Relaxed structures: Cu4SnN4

The amount of C in Cu4SnN4 was varied, by putting it in place of one N atom in cells of 36, 18 and 9 atoms. In each cell the atoms and the lattice relaxed.

C substituting for N in Cu4SnN4 (P-43m), 6.25% C, relaxed in PBE (VASP):
{"group": "R3m", "cell": {"a": 13.573, "c": 8.367}, "sites": [["C", "3a", 0, 0, 0.2657], ["Cu", "3a", 0, 0, 0.497], ["Cu", "9b", 0.0001, 0.5, 0.4976], ["Cu", "9b", 0.083, 0.1659, 0.6677], ["Cu", "9b", 0.1661, 0.083, 0.3328], ["Cu", "18c", 0.001, 0.2502, 0.0003], ["N", "9b", 0.0855, 0.1711, 0.9129], ["N", "9b", 0.1621, 0.081, 0.5848], ["N", "9b", 0.1667, 0.3335, 0.5901], ["N", "18c", 0.0867, 0.4161, 0.9128], ["Sn", "3a", 0, 0, 0.9996], ["Sn", "9b", 0.0004, 0.5002, 0.0004]]}

C substituting for N in Cu4SnN4 (P-43m), 12.5% C, relaxed in PBE (VASP):
18
Lattice="-0.0477 -4.8353 4.8353 4.8353 4.8353 -0.0477 0 4.7876 4.7876" pbc="T T T"
Cu 4.819 4.819 -0.031
N 3.654 3.654 1.133
N 1.164 1.164 1.175
Sn 2.403 2.403 2.385
Cu 4.821 4.821 2.366
N 1.154 -1.179 3.634
N 3.613 1.164 3.624
N 1.164 3.613 3.624
N 3.656 5.989 3.586
Cu -0.027 -2.432 4.815
Cu 2.374 -0.014 4.802
Cu 2.403 4.808 4.767
Cu 4.79 4.79 4.786
Cu 4.821 7.209 4.754
C 3.673 3.673 5.902
N 1.154 1.154 5.967
Cu -0.027 -0.027 7.219
Sn 2.387 2.387 7.188

C substituting for N in Cu4SnN4 (P-43m), 25% C, relaxed in PBE (VASP):
9
Lattice="-4.8153 -0.0505 0.0505 -0.0505 -0.0505 4.8153 0.0505 4.8153 -0.0505" pbc="T T T"
Cu 0.017 4.782 -0.017
C -1.101 3.664 1.101
N -3.646 1.118 1.21
Sn -2.406 2.359 2.406
Cu -4.835 -0.07 2.464
N -1.21 1.118 3.646
N -3.646 3.554 3.646
Cu -2.464 -0.07 4.835
Cu -4.835 2.301 4.835

C substituting for N in Cu4SnN4 (P-43m), 25% C, relaxed in PBEsol (Quantum ESPRESSO):
9
Lattice="-4.7447 -0.0511 0.0511 -0.0511 -0.0511 4.7447 0.0511 4.7447 -0.0511" pbc="T T T"
Cu 0.019 4.713 -0.019
C -1.085 3.609 1.085
N -3.596 1.097 1.197
Cu -4.762 -0.069 2.43
Sn -2.365 2.328 2.365
N -1.197 1.097 3.596
N -3.596 3.497 3.596
Cu -2.43 -0.069 4.762
Cu -4.762 2.264 4.762
